Relaxed structures: Cmcm ScGe2(010) on Fm-3m Cu(111)

6 cells of ScGe2(010) on 16 of Cu(111), with [20-1] along [2-1-1]; the film is strained by +4.0% and −3.1% in the plane and −0.3% along its normal. The learned potential PET-MAD placed the film on the substrate, for up to three pairs of terminations. DFT then relaxed up to 6 Å on each side of the interface, with the rest of the substrate held and the rest of the film rigid, and the same atoms of each slab alone.

The interface (96 Cu, 48 Ge and 24 Sc atoms), relaxed in r2SCAN+rVV10:
168
Lattice="-7.5718 4.3716 0 -8.8338 -6.5574 0 0 0 38.4" pbc="T T F"
Cu -11.357 -3.648 6.825
Cu -8.833 -3.648 6.825
Cu -6.309 -3.648 6.825
Cu -15.143 -1.462 6.825
Cu -12.619 -1.462 6.825
Cu -10.095 -1.462 6.825
Cu -7.571 -1.462 6.825
Cu -5.047 -1.462 6.825
Cu -2.523 -1.462 6.825
Cu -11.357 0.724 6.825
Cu -8.833 0.724 6.825
Cu -6.309 0.724 6.825
Cu -3.785 0.724 6.825
Cu -1.261 0.724 6.825
Cu -7.571 2.909 6.825
Cu -5.047 2.909 6.825
Cu -8.834 -5.106 8.853
Cu -12.62 -2.92 8.853
Cu -10.096 -2.92 8.853
Cu -7.572 -2.92 8.853
Cu -5.048 -2.92 8.853
Cu -13.882 -0.734 8.853
Cu -11.358 -0.734 8.853
Cu -8.834 -0.734 8.853
Cu -6.31 -0.734 8.853
Cu -3.786 -0.734 8.853
Cu -1.262 -0.734 8.853
Cu -10.096 1.452 8.853
Cu -7.572 1.452 8.853
Cu -5.048 1.452 8.853
Cu -2.524 1.452 8.853
Cu -6.31 3.638 8.853
Cu -12.615 -4.369 10.885
Cu -10.091 -4.369 10.885
Cu -7.567 -4.369 10.885
Cu -16.401 -2.184 10.885
Cu -13.877 -2.184 10.885
Cu -11.353 -2.184 10.885
Cu -8.829 -2.184 10.885
Cu -6.305 -2.184 10.885
Cu -3.781 -2.184 10.885
Cu -12.615 0.002 10.885
Cu -10.091 0.002 10.885
Cu -7.567 0.002 10.885
Cu -5.043 0.002 10.885
Cu -2.519 0.002 10.885
Cu -8.829 2.188 10.885
Cu -6.305 2.188 10.885
Cu -10.08 -5.822 12.918
Cu -13.871 -3.645 12.923
Cu -11.347 -3.629 12.918
Cu -8.819 -3.634 12.934
Cu -6.304 -3.642 12.937
Cu -15.129 -1.463 12.932
Cu -7.557 -1.458 12.943
Cu -5.051 -1.452 12.945
Cu -12.609 -1.449 12.926
Cu -10.087 -1.445 12.925
Cu -2.515 -1.447 12.911
Cu -11.36 0.741 12.932
Cu -8.819 0.736 12.923
Cu -6.312 0.724 12.947
Cu -3.777 0.733 12.918
Cu -7.563 2.916 12.943
Cu -11.341 -5.082 14.931
Cu -3.78 -0.71 14.947
Cu -10.085 1.479 14.931
Cu -8.808 -5.096 14.957
Cu -15.11 -2.925 14.985
Cu -12.608 -2.894 14.958
Cu -10.079 -2.903 14.966
Cu -7.541 -2.913 15.003
Cu -5.064 -2.909 15.007
Cu -13.866 -0.728 14.983
Cu -11.355 -0.715 14.969
Cu -8.817 -0.713 14.954
Cu -6.304 -0.741 15.047
Cu -1.261 -0.72 14.968
Cu -7.562 1.459 15.018
Cu -5.047 1.456 14.961
Cu -12.602 -4.347 16.946
Cu -3.769 -2.166 16.943
Cu -10.083 0.026 16.933
Cu -10.054 -4.389 16.997
Cu -7.558 -4.381 17.038
Cu -16.386 -2.193 16.967
Cu -11.301 -2.188 17.036
Cu -8.827 -2.165 16.969
Cu -5.029 0.031 17.041
Cu -2.528 0.047 16.999
Cu -13.848 -2.175 17.078
Cu -12.598 0.008 17.091
Cu -7.57 0.014 17.112
Cu -8.866 2.216 17.059
Cu -6.304 2.189 17.088
Cu -6.293 -2.174 17.316
Ge -8.725 -5.518 19.119
Ge -3.809 1.189 19.108
Ge -10.495 -3.491 19.186
Ge -14.482 -3.258 19.218
Ge -4.337 -2.404 19.224
Ge -8.183 -1.935 19.239
Ge -12.344 -1.603 19.152
Ge -2.038 -0.83 19.192
Ge -7.763 1.642 19.161
Ge -6.511 -3.969 19.267
Ge -6.036 -0.372 19.273
Ge -10.049 0.013 19.305
Sc -12.472 -3.461 21.345
Sc -8.482 -3.804 21.393
Sc -4.053 -0.53 21.389
Sc -8.034 -0.138 21.409
Sc -12.076 0.172 21.398
Sc -7.638 3.498 21.352
Ge -10.686 -5.445 22.111
Ge -6.266 -2.168 22.129
Ge -10.262 -1.801 22.115
Ge -14.268 -1.446 22.116
Ge -5.841 1.482 22.115
Ge -9.847 1.837 22.114
Ge -6.48 -3.989 23.82
Ge -10.476 -3.625 23.82
Ge -14.472 -3.26 23.82
Ge -2.063 -0.71 23.82
Ge -6.059 -0.346 23.82
Ge -10.055 0.018 23.82
Sc -8.688 -5.628 24.471
Sc -4.271 -2.349 24.471
Sc -8.267 -1.985 24.471
Sc -12.263 -1.621 24.471
Sc -3.85 1.294 24.471
Sc -7.846 1.658 24.471
Ge -10.678 -5.453 26.661
Ge -8.486 -3.812 26.709
Ge -12.483 -3.448 26.709
Ge -6.261 -2.174 26.661
Ge -10.258 -1.81 26.661
Ge -14.254 -1.445 26.661
Ge -4.069 -0.533 26.709
Ge -8.066 -0.169 26.709
Ge -12.062 0.195 26.709
Ge -5.841 1.469 26.661
Ge -9.837 1.833 26.661
Ge -7.645 3.474 26.709
Sc -6.485 -3.992 28.846
Sc -10.481 -3.628 28.846
Sc -14.477 -3.264 28.846
Sc -2.068 -0.714 28.846
Sc -6.064 -0.349 28.846
Sc -10.06 0.015 28.846
Ge -8.693 -5.628 29.639
Ge -4.276 -2.349 29.639
Ge -8.272 -1.985 29.639
Ge -12.268 -1.621 29.639
Ge -3.855 1.294 29.639
Ge -7.852 1.658 29.639
Ge -8.483 -3.808 31.486
Ge -12.479 -3.444 31.486
Ge -4.066 -0.529 31.486
Ge -8.062 -0.165 31.486
Ge -12.059 0.199 31.486
Ge -7.642 3.478 31.486
Sc -10.693 -5.446 31.626
Sc -6.276 -2.167 31.626
Sc -10.272 -1.803 31.626
Sc -14.269 -1.439 31.626
Sc -5.855 1.476 31.626
Sc -9.852 1.84 31.626

The strained slab of Cmcm ScGe2(010) alone (48 Ge and 24 Sc atoms), relaxed in r2SCAN+rVV10:
72
Lattice="-7.5718 4.3716 0 -8.8338 -6.5574 0 0 0 25.6" pbc="T T F"
Ge -8.678 -5.619 6.577
Ge -6.478 -3.988 6.617
Ge -10.469 -3.626 6.626
Ge -14.452 -3.263 6.619
Ge -4.262 -2.34 6.574
Ge -8.258 -1.981 6.59
Ge -12.256 -1.627 6.579
Ge -2.054 -0.71 6.617
Ge -6.05 -0.347 6.623
Ge -10.039 0.017 6.616
Ge -3.839 1.3 6.589
Ge -7.838 1.654 6.578
Sc -12.046 0.202 8.839
Sc -7.628 3.481 8.841
Sc -8.472 -3.805 8.854
Sc -12.465 -3.441 8.857
Sc -4.054 -0.526 8.85
Sc -8.049 -0.162 8.854
Ge -10.678 -5.446 9.435
Ge -6.262 -2.167 9.434
Ge -10.258 -1.801 9.434
Ge -14.254 -1.437 9.434
Ge -5.84 1.477 9.434
Ge -9.837 1.842 9.434
Ge -6.472 -3.988 11.186
Ge -10.469 -3.624 11.186
Ge -14.465 -3.26 11.186
Ge -2.055 -0.71 11.186
Ge -6.052 -0.345 11.186
Ge -10.048 0.019 11.186
Sc -8.68 -5.628 11.838
Sc -4.263 -2.349 11.838
Sc -8.26 -1.985 11.838
Sc -12.256 -1.62 11.838
Sc -3.843 1.294 11.838
Sc -7.839 1.658 11.838
Ge -10.671 -5.452 14.028
Ge -6.254 -2.173 14.028
Ge -10.25 -1.809 14.028
Ge -14.246 -1.445 14.028
Ge -5.833 1.47 14.028
Ge -9.829 1.834 14.028
Ge -8.479 -3.812 14.075
Ge -12.475 -3.447 14.075
Ge -4.062 -0.533 14.075
Ge -8.058 -0.169 14.075
Ge -12.055 0.196 14.075
Ge -7.638 3.474 14.075
Sc -6.477 -3.992 16.212
Sc -10.473 -3.627 16.212
Sc -14.47 -3.263 16.212
Sc -2.06 -0.713 16.212
Sc -6.056 -0.349 16.212
Sc -10.053 0.015 16.212
Ge -8.685 -5.628 17.005
Ge -4.269 -2.349 17.005
Ge -8.265 -1.985 17.005
Ge -12.261 -1.62 17.005
Ge -3.848 1.294 17.005
Ge -7.844 1.658 17.005
Ge -8.476 -3.808 18.852
Ge -12.472 -3.443 18.852
Ge -4.059 -0.529 18.852
Ge -8.055 -0.165 18.852
Ge -12.051 0.2 18.852
Ge -7.634 3.478 18.852
Sc -10.685 -5.445 18.993
Sc -6.269 -2.167 18.993
Sc -10.265 -1.802 18.993
Sc -14.261 -1.438 18.993
Sc -5.848 1.476 18.993
Sc -9.844 1.841 18.993

The interface (96 Cu, 48 Ge and 24 Sc atoms), relaxed in r2SCAN+rVV10:
168
Lattice="-7.5718 4.3716 0 -8.8338 -6.5574 0 0 0 38.4" pbc="T T F"
Cu -11.357 -3.648 6.762
Cu -8.833 -3.648 6.762
Cu -6.309 -3.648 6.762
Cu -15.143 -1.462 6.762
Cu -12.619 -1.462 6.762
Cu -10.095 -1.462 6.762
Cu -7.571 -1.462 6.762
Cu -5.047 -1.462 6.762
Cu -2.523 -1.462 6.762
Cu -11.357 0.724 6.762
Cu -8.833 0.724 6.762
Cu -6.309 0.724 6.762
Cu -3.785 0.724 6.762
Cu -1.261 0.724 6.762
Cu -7.571 2.909 6.762
Cu -5.047 2.909 6.762
Cu -8.834 -5.106 8.789
Cu -12.62 -2.92 8.789
Cu -10.096 -2.92 8.789
Cu -7.572 -2.92 8.789
Cu -5.048 -2.92 8.789
Cu -13.882 -0.734 8.789
Cu -11.358 -0.734 8.789
Cu -8.834 -0.734 8.789
Cu -6.31 -0.734 8.789
Cu -3.786 -0.734 8.789
Cu -1.262 -0.734 8.789
Cu -10.096 1.452 8.789
Cu -7.572 1.452 8.789
Cu -5.048 1.452 8.789
Cu -2.524 1.452 8.789
Cu -6.31 3.638 8.789
Cu -12.615 -4.369 10.822
Cu -10.091 -4.369 10.822
Cu -7.567 -4.369 10.822
Cu -16.401 -2.184 10.822
Cu -13.877 -2.184 10.822
Cu -11.353 -2.184 10.822
Cu -8.829 -2.184 10.822
Cu -6.305 -2.184 10.822
Cu -3.781 -2.184 10.822
Cu -12.615 0.002 10.822
Cu -10.091 0.002 10.822
Cu -7.567 0.002 10.822
Cu -5.043 0.002 10.822
Cu -2.519 0.002 10.822
Cu -8.829 2.188 10.822
Cu -6.305 2.188 10.822
Cu -13.879 -3.629 12.865
Cu -11.345 -3.643 12.872
Cu -8.825 -3.639 12.871
Cu -6.312 -3.642 12.855
Cu -10.086 -1.456 12.888
Cu -15.135 -1.449 12.867
Cu -12.594 -1.446 12.866
Cu -7.561 -1.441 12.882
Cu -5.037 -1.443 12.884
Cu -2.519 -1.45 12.886
Cu -11.345 0.728 12.871
Cu -8.829 0.726 12.867
Cu -6.311 0.718 12.866
Cu -3.765 0.735 12.86
Cu -1.25 0.719 12.871
Cu -7.562 2.922 12.879
Cu -5.051 1.445 14.835
Cu -11.315 -5.108 14.904
Cu -8.848 -5.113 14.901
Cu -15.122 -2.863 14.931
Cu -12.613 -2.888 14.896
Cu -10.074 -2.921 14.924
Cu -7.564 -2.877 14.887
Cu -5.067 -2.925 14.861
Cu -13.838 -0.747 14.891
Cu -3.779 -0.679 14.949
Cu -10.073 1.456 14.893
Cu -7.59 1.461 14.88
Cu -11.329 -0.723 14.96
Cu -8.834 -0.734 14.957
Cu -6.274 -0.719 14.986
Cu -1.251 -0.735 14.972
Cu -7.536 -4.373 16.765
Cu -3.814 -2.205 16.8
Cu -6.285 2.184 16.79
Cu -3.813 2.166 16.774
Cu -7.577 0.057 16.942
Cu -10.064 -4.385 17.023
Cu -11.341 -2.243 16.978
Cu -6.285 -2.21 17.025
Cu -12.636 -0.002 16.971
Cu -10.095 0.013 17.044
Cu -8.855 2.19 17.043
Cu -16.378 -2.187 17.073
Cu -8.803 -2.204 17.051
Cu -2.537 0.018 17.072
Cu -13.853 -2.216 17.248
Cu -5.07 0.027 17.235
Sc -7.85 -4.826 19.222
Sc -11.954 -4.446 19.225
Sc -3.51 -1.537 19.238
Sc -6.99 2.458 19.238
Sc -7.437 -1.176 19.282
Sc -11.511 -0.821 19.286
Ge -9.7 -2.823 19.436
Ge -1.265 0.101 19.359
Ge -9.248 0.827 19.445
Ge -5.683 -3.18 19.615
Ge -13.686 -2.452 19.796
Ge -5.258 0.456 19.776
Ge -9.899 -4.657 21.25
Ge -9.472 -0.999 21.311
Ge -9.038 2.669 21.26
Ge -5.476 -1.388 21.498
Ge -13.465 -0.599 21.502
Ge -5.054 2.279 21.538
Sc -7.722 -3 22.077
Sc -11.646 -2.644 22.074
Sc -15.703 -2.252 22.081
Sc -3.236 0.264 22.079
Sc -7.296 0.649 22.073
Sc -11.217 1.01 22.075
Ge -5.678 -3.182 24.226
Ge -9.675 -2.818 24.226
Ge -13.671 -2.454 24.226
Ge -1.261 0.096 24.226
Ge -5.258 0.461 24.226
Ge -9.254 0.825 24.226
Ge -7.903 -4.821 24.274
Ge -11.899 -4.456 24.274
Ge -3.486 -1.542 24.274
Ge -7.483 -1.178 24.274
Ge -11.479 -0.813 24.274
Ge -7.062 2.465 24.274
Sc -9.897 -4.633 26.464
Sc -5.48 -1.355 26.464
Sc -9.476 -0.99 26.464
Sc -13.473 -0.626 26.464
Sc -5.06 2.289 26.464
Sc -9.056 2.653 26.464
Ge -7.687 -2.992 27.111
Ge -11.684 -2.628 27.111
Ge -15.68 -2.264 27.111
Ge -3.271 0.286 27.111
Ge -7.267 0.651 27.111
Ge -11.263 1.015 27.111
Ge -7.898 -4.814 28.871
Ge -11.894 -4.45 28.871
Ge -3.481 -1.536 28.871
Ge -7.477 -1.171 28.871
Ge -11.473 -0.807 28.871
Ge -7.056 2.472 28.871
Sc -5.688 -3.174 29.391
Sc -9.684 -2.81 29.391
Sc -13.681 -2.446 29.391
Sc -1.271 0.104 29.391
Sc -5.267 0.469 29.391
Sc -9.264 0.833 29.391
Ge -9.888 -4.626 31.685
Ge -7.691 -2.998 31.661
Ge -11.687 -2.634 31.661
Ge -15.683 -2.27 31.661
Ge -5.471 -1.348 31.685
Ge -9.467 -0.983 31.685
Ge -13.464 -0.619 31.685
Ge -3.274 0.28 31.661
Ge -7.27 0.644 31.661
Ge -11.266 1.009 31.661
Ge -5.05 2.296 31.685
Ge -9.047 2.66 31.685

The strained slab of Cmcm ScGe2(010) alone (48 Ge and 24 Sc atoms), relaxed in r2SCAN+rVV10:
72
Lattice="-7.5718 4.3716 0 -8.8338 -6.5574 0 0 0 25.6" pbc="T T F"
Sc -7.885 -4.813 6.662
Sc -11.882 -4.449 6.662
Sc -3.468 -1.534 6.662
Sc -7.465 -1.17 6.662
Sc -11.461 -0.806 6.662
Sc -7.044 2.473 6.662
Ge -5.677 -3.174 6.871
Ge -9.673 -2.809 6.871
Ge -13.669 -2.445 6.871
Ge -1.26 0.105 6.871
Ge -5.256 0.469 6.871
Ge -9.252 0.834 6.871
Ge -9.883 -4.631 8.725
Ge -5.466 -1.352 8.725
Ge -9.463 -0.988 8.725
Ge -13.459 -0.624 8.725
Ge -5.046 2.291 8.725
Ge -9.042 2.655 8.725
Sc -7.675 -2.992 9.38
Sc -11.671 -2.627 9.38
Sc -15.667 -2.263 9.38
Sc -3.258 0.287 9.38
Sc -7.254 0.651 9.38
Sc -11.25 1.016 9.38
Ge -5.67 -3.176 11.529
Ge -9.666 -2.811 11.529
Ge -13.662 -2.447 11.529
Ge -1.253 0.103 11.529
Ge -5.249 0.467 11.529
Ge -9.245 0.832 11.529
Ge -7.895 -4.814 11.577
Ge -11.891 -4.45 11.577
Ge -3.478 -1.535 11.577
Ge -7.474 -1.171 11.577
Ge -11.471 -0.807 11.577
Ge -7.054 2.472 11.577
Sc -9.889 -4.626 13.767
Sc -5.472 -1.348 13.767
Sc -9.468 -0.984 13.767
Sc -13.464 -0.619 13.767
Sc -5.051 2.295 13.767
Sc -9.048 2.659 13.767
Ge -7.679 -2.986 14.414
Ge -11.675 -2.621 14.414
Ge -15.671 -2.257 14.414
Ge -3.262 0.293 14.414
Ge -7.258 0.657 14.414
Ge -11.255 1.022 14.414
Ge -7.889 -4.808 16.174
Ge -11.886 -4.443 16.174
Ge -3.472 -1.529 16.174
Ge -7.469 -1.165 16.174
Ge -11.465 -0.8 16.174
Ge -7.048 2.478 16.174
Sc -5.68 -3.168 16.694
Sc -9.676 -2.803 16.694
Sc -13.672 -2.439 16.694
Sc -1.263 0.111 16.694
Sc -5.259 0.475 16.694
Sc -9.255 0.84 16.694
Ge -9.88 -4.62 18.988
Ge -7.682 -2.992 18.964
Ge -11.679 -2.627 18.964
Ge -15.675 -2.263 18.964
Ge -5.463 -1.341 18.988
Ge -9.459 -0.977 18.988
Ge -13.455 -0.612 18.988
Ge -3.265 0.287 18.964
Ge -7.262 0.651 18.964
Ge -11.258 1.015 18.964
Ge -5.042 2.302 18.988
Ge -9.038 2.667 18.988
